Relaxed surfaces of As4Si19 (P3m1)

Miller indices refer to the conventional cell with roughly a = 7.6 Å, c = 9.4 Å. A slab's termination, or an adsorbate's site, needn't be the most stable one. Unless it was free, the lattice is the bulk crystal's, which may come from another functional.

A (0001) slab (8 As and 38 Si atoms), relaxed in r2SCAN with the first 15 atoms held:
46
Lattice="7.6606 0 0 -3.8303 6.6342 0 0 0 30.4377" pbc="T T F"
Si 3.83 2.211 13.389
As 0 2.005 13.468
As -2.094 5.632 13.468
As 2.094 5.632 13.468
Si -1.87 3.343 14.125
Si 1.87 3.343 14.125
Si 0 6.582 14.125
As 0 0 16.312
Si -1.907 3.322 16.495
Si 1.907 3.322 16.495
Si 0 6.625 16.495
Si 1.893 1.093 17.307
Si 5.768 1.093 17.307
Si 0 4.423 17.305
Si 3.83 4.449 17.307
As 0 0 6.869
Si 3.83 0.011 7.306
Si 1.925 3.312 7.306
Si 5.736 3.312 7.306
Si 1.869 1.079 7.942
Si 5.792 1.079 7.942
Si 0 4.423 7.875
Si 3.83 4.477 7.942
Si 1.9 1.097 10.301
Si 5.761 1.097 10.301
Si 0 4.423 10.26
Si 3.83 4.441 10.301
Si 3.83 2.211 11.024
Si 0 2.23 11.084
Si -1.899 5.519 11.084
Si 1.899 5.519 11.084
Si 1.911 1.103 19.666
Si 5.749 1.103 19.666
Si 0 4.423 19.669
Si 3.83 4.427 19.666
Si 3.83 2.211 20.434
Si 0 2.219 20.451
Si -1.909 5.525 20.451
Si 1.909 5.525 20.451
As 0 1.997 22.848
Si 3.83 2.211 22.819
As -2.101 5.636 22.848
As 2.101 5.636 22.848
Si -1.865 3.346 23.331
Si 1.865 3.346 23.331
Si 0 6.576 23.331

A (01-11) slab (8 As and 38 Si atoms), relaxed in r2SCAN with the first 23 atoms held:
46
Lattice="7.6606 0 0 -3.8303 11.4828 0 0 0 23.5126" pbc="T T F"
Si 1.96 1.866 9.686
Si 5.7 1.866 9.686
Si 1.937 5.763 9.685
Si 5.723 5.763 9.685
Si -1.902 9.608 9.666
Si 1.902 9.608 9.666
Si 0 1.919 11.035
Si 0 9.587 11.027
Si 3.83 9.592 11.015
Si 0 5.738 11.053
As 3.83 2.103 11.158
As 3.83 5.583 11.151
Si 0 0.008 12.388
Si 3.83 0.029 12.355
Si 0 7.671 12.383
Si 3.83 7.658 12.361
Si 0 3.828 12.457
As 2.094 3.841 13.612
As 5.567 3.841 13.612
Si 1.92 0.031 13.73
Si 5.74 0.031 13.73
Si -1.907 7.646 13.749
Si 1.907 7.646 13.749
Si 3.83 4.394 6.785
Si 0 6.936 6.987
Si 3.83 6.692 7.514
Si 3.83 1.008 7.59
Si 0 4.698 7.633
As -2.035 11.479 8.19
As 2.035 11.479 8.19
Si 2.064 3.85 8.297
Si 5.596 3.85 8.297
Si -1.854 7.648 8.274
Si 1.854 7.648 8.274
Si 1.826 1.947 15.134
Si 5.835 1.947 15.134
Si 1.915 5.731 15.129
Si 5.746 5.731 15.129
Si -1.82 9.554 15.107
Si 1.82 9.554 15.107
Si 3.83 2.936 15.862
Si 3.83 10.481 15.917
Si 3.83 5.171 16.446
Si 0 1.235 16.452
As 0 6.318 16.523
As 0 8.935 16.588

A (01-12) slab (12 As and 57 Si atoms), relaxed in r2SCAN with the first 29 atoms held:
69
Lattice="7.6606 0 0 0 16.2448 0 0 0 24.8464" pbc="T T F"
Si 0 4.971 10.23
Si 3.83 4.97 10.242
Si 1.893 0.918 10.251
Si 5.768 0.918 10.251
As 2.094 11.241 10.768
As 5.567 11.241 10.768
Si 0 7.219 10.891
Si 3.83 7.228 10.853
Si 3.83 1.35 11.55
Si 1.87 13.489 11.551
Si 5.791 13.489 11.551
As 0 1.237 11.694
Si 0 3.596 12.143
Si 1.92 7.688 12.149
Si 5.74 7.688 12.149
Si 3.83 3.616 12.159
Si 1.902 9.956 12.779
Si 5.758 9.956 12.779
Si 3.83 13.989 12.806
As 0 14.203 12.86
Si 3.83 0.018 13.51
Si 1.923 4.048 13.456
Si 5.737 4.048 13.456
Si 1.937 6.337 14.079
Si 5.723 6.337 14.079
Si 0 10.389 14.07
Si 3.83 10.39 14.057
As 1.736 0.415 14.595
As 5.924 0.415 14.595
Si 0.019 0.965 7.045
As 1.28 5.775 6.977
As 6.379 5.792 7.054
Si 1.888 8.119 7.418
As 4.605 12.684 7.475
Si 3.852 1.014 7.785
Si 6.813 12.87 8.081
Si 1.815 2.085 8.223
Si 5.879 2.071 8.207
Si 5.889 7.704 8.286
Si 3.974 14.841 8.33
Si 0.074 14.998 8.268
Si 1.871 4.435 8.903
Si 5.787 4.385 8.938
As 3.81 8.59 8.874
Si 0.161 8.747 8.937
Si 7.624 11.042 9.605
Si 1.977 14.886 9.638
Si 5.834 14.941 9.717
Si 7.606 12.694 14.706
Si 3.785 12.691 14.808
Si 5.555 2.604 15.368
Si 7.655 6.5 15.413
Si 1.863 2.794 15.455
As 3.831 6.657 15.556
Si 0.124 8.797 16.001
Si 3.769 9.044 15.976
Si 5.727 13.221 16.061
Si 1.818 13.279 16.071
Si 5.602 15.555 16.628
Si 3.462 0.297 16.752
Si 7.411 2.6 16.791
Si 0.858 4.661 16.829
Si 5.849 9.781 16.758
Si 1.4 15.554 16.79
As 3.7 2.673 16.957
Si 1.005 11.457 17.252
Si 1.909 9.371 17.427
Si 6.393 11.725 17.78
Si 7.305 0.409 17.971

A (10-10) slab (8 As and 38 Si atoms), relaxed in r2SCAN with the first 16 atoms held:
46
Lattice="7.6606 0 0 0 9.3724 0 0 0 26.1982" pbc="T T F"
As 3.83 8.673 10.567
Si 1.937 3.139 11.479
Si 5.723 3.139 11.479
Si 1.92 5.495 11.469
Si 5.74 5.495 11.469
As 3.83 2.144 12.572
Si 0 2.327 12.581
Si 0 9.33 12.624
As 2.094 8.673 13.574
As 5.567 8.673 13.574
Si 1.902 6.288 13.685
Si 5.758 6.288 13.685
Si 0 3.137 14.783
Si 3.83 3.139 14.757
Si 0 5.484 14.783
Si 3.83 5.495 14.777
As 1.282 8.634 7.099
As 6.379 8.634 7.099
Si 1.786 6.436 7.657
Si 5.875 6.436 7.657
Si 0 2.78 7.932
Si 3.83 3.039 7.91
Si 0 5.072 8.095
Si 3.83 5.404 8.14
Si 1.952 2.432 9.222
Si 5.709 2.432 9.222
Si 1.911 0.073 9.336
Si 5.75 0.073 9.336
Si 0 6.255 10.298
Si 3.83 6.3 10.36
Si 0 8.611 10.424
Si 1.92 2.316 15.861
Si 5.741 2.316 15.861
Si 1.859 9.329 15.861
Si 5.802 9.329 15.861
Si 0 6.316 17.014
Si 3.83 6.269 17.01
Si 3.83 8.616 16.981
As 0 8.713 17.253
Si 1.907 5.448 17.978
Si 5.754 5.448 17.978
Si 1.779 3.122 18.107
Si 5.881 3.122 18.107
Si 3.83 2.061 18.581
As 0 2.174 19.3
Si 3.83 9.251 19.256

A (10-10) slab (8 As and 38 Si atoms), relaxed in r2SCAN with the first 16 atoms held:
46
Lattice="7.6606 0 0 0 9.3724 0 0 0 26.1982" pbc="T T F"
As 3.83 8.673 10.567
Si 1.937 3.139 11.479
Si 5.723 3.139 11.479
Si 1.92 5.495 11.469
Si 5.74 5.495 11.469
As 3.83 2.144 12.572
Si 0 2.327 12.581
Si 0 9.33 12.624
As 2.094 8.673 13.574
As 5.567 8.673 13.574
Si 1.902 6.288 13.685
Si 5.758 6.288 13.685
Si 0 3.137 14.783
Si 3.83 3.139 14.757
Si 0 5.484 14.783
Si 3.83 5.495 14.777
As 1.282 8.641 7.092
As 6.378 8.641 7.092
Si 1.785 6.441 7.647
Si 5.876 6.441 7.647
Si 0 2.785 7.93
Si 3.83 3.051 7.926
Si 0 5.079 8.093
Si 3.83 5.417 8.137
Si 1.949 2.429 9.222
Si 5.712 2.429 9.222
Si 1.91 0.071 9.333
Si 5.75 0.071 9.333
Si 0 6.253 10.296
Si 3.83 6.3 10.361
Si 0 8.609 10.423
Si 1.921 2.314 15.864
Si 5.739 2.314 15.864
Si 1.868 9.321 15.865
Si 5.792 9.321 15.865
Si 3.83 6.216 17.015
Si 0 6.262 17.031
Si 3.83 8.57 16.983
As 0 8.687 17.236
Si 1.792 3.121 18.116
Si 5.869 3.121 18.116
Si 1.91 5.462 18.075
Si 5.75 5.462 18.075
Si 3.83 2.029 18.61
As 0 2.014 19.167
Si 3.83 9.212 19.255

A (02-21) slab (16 As and 76 Si atoms), relaxed in r2SCAN with the first 32 atoms held:
92
Lattice="7.6606 0 0 -3.8303 19.8842 0 0 0 25.6299" pbc="T T F"
As 3.83 0.885 10.524
Si 1.902 8.513 11.132
Si 5.758 8.513 11.132
Si 0 18.447 11.111
Si 3.83 18.418 11.137
Si 0 4.41 11.413
Si -1.907 14.348 11.4
Si 1.907 14.348 11.4
As 3.83 4.235 11.465
Si 0 2.191 12.244
Si -1.87 12.106 12.17
Si 1.87 12.106 12.17
Si 0 8.121 12.436
Si 3.83 8.129 12.426
Si -1.91 18.074 12.435
Si 1.91 18.074 12.435
Si 0 5.908 13.219
Si 3.83 5.902 13.194
Si -1.893 15.856 13.23
Si 1.893 15.856 13.23
As 2.094 1.888 13.359
As 5.567 1.888 13.359
Si 3.83 11.79 13.483
As 0 11.934 13.651
Si 0 9.612 14.238
Si 3.83 9.582 14.264
Si -1.928 19.561 14.259
Si 1.928 19.561 14.259
Si 1.907 5.513 14.527
Si 5.753 5.513 14.527
Si 3.83 15.459 14.54
As 0 15.284 14.592
Si 1.89 14.758 6.896
Si -0.005 4.468 7.011
As 4.572 9.028 7
As -2.569 19.332 7.115
As 2.533 19.303 7.128
Si -0.889 8.965 7.624
Si -1.975 14.74 7.594
Si 3.861 4.454 7.685
Si 0.04 6.831 8.022
Si 3.986 6.933 8.008
As 3.712 13.52 7.985
Si 1.999 17.039 8.034
Si 0.006 13.522 8.075
Si -1.982 17.137 8.12
Si 1.833 3.421 8.207
Si 5.853 3.372 8.211
Si -0.165 11.03 8.921
Si 5.781 1.021 8.975
Si 1.88 1.054 8.979
Si 1.99 7.021 9.302
Si 0.036 17.007 9.312
Si 5.809 6.897 9.441
Si 3.81 16.845 9.469
Si 1.966 4.831 10.135
As 1.978 10.741 10.127
Si 3.834 14.647 10.125
Si -0.014 14.776 10.093
Si 5.727 4.719 10.18
As 5.471 10.742 10.218
Si -0.001 0.772 10.373
Si 1.833 3.217 15.336
Si 5.746 3.227 15.372
Si 3.816 13.225 15.41
Si 5.758 9.295 15.506
Si 0.016 19.215 15.548
Si 3.833 19.187 15.468
Si 1.923 9.219 15.551
Si 3.827 17.028 16.247
Si 5.812 7.121 16.315
Si -0.022 16.981 16.271
Si 1.895 6.975 16.412
Si 3.77 3.031 16.73
As -1.831 12.983 16.733
As 1.864 13.011 16.819
As -0.037 2.943 16.892
Si 0.018 0.52 17.458
Si 3.654 0.638 17.539
Si 2.129 10.617 17.516
Si 5.554 10.613 17.495
Si 1.923 16.881 17.589
Si 3.954 7.178 17.748
Si -1.937 17.03 17.658
Si 0.015 9.71 17.842
As 0.004 7.278 17.888
Si 2.859 5.104 17.966
Si 4.784 14.857 17.963
Si 1.816 19.362 18.001
Si 2.578 14.665 18.557
Si -1.993 19.401 18.702
Si 3.843 9.469 18.781
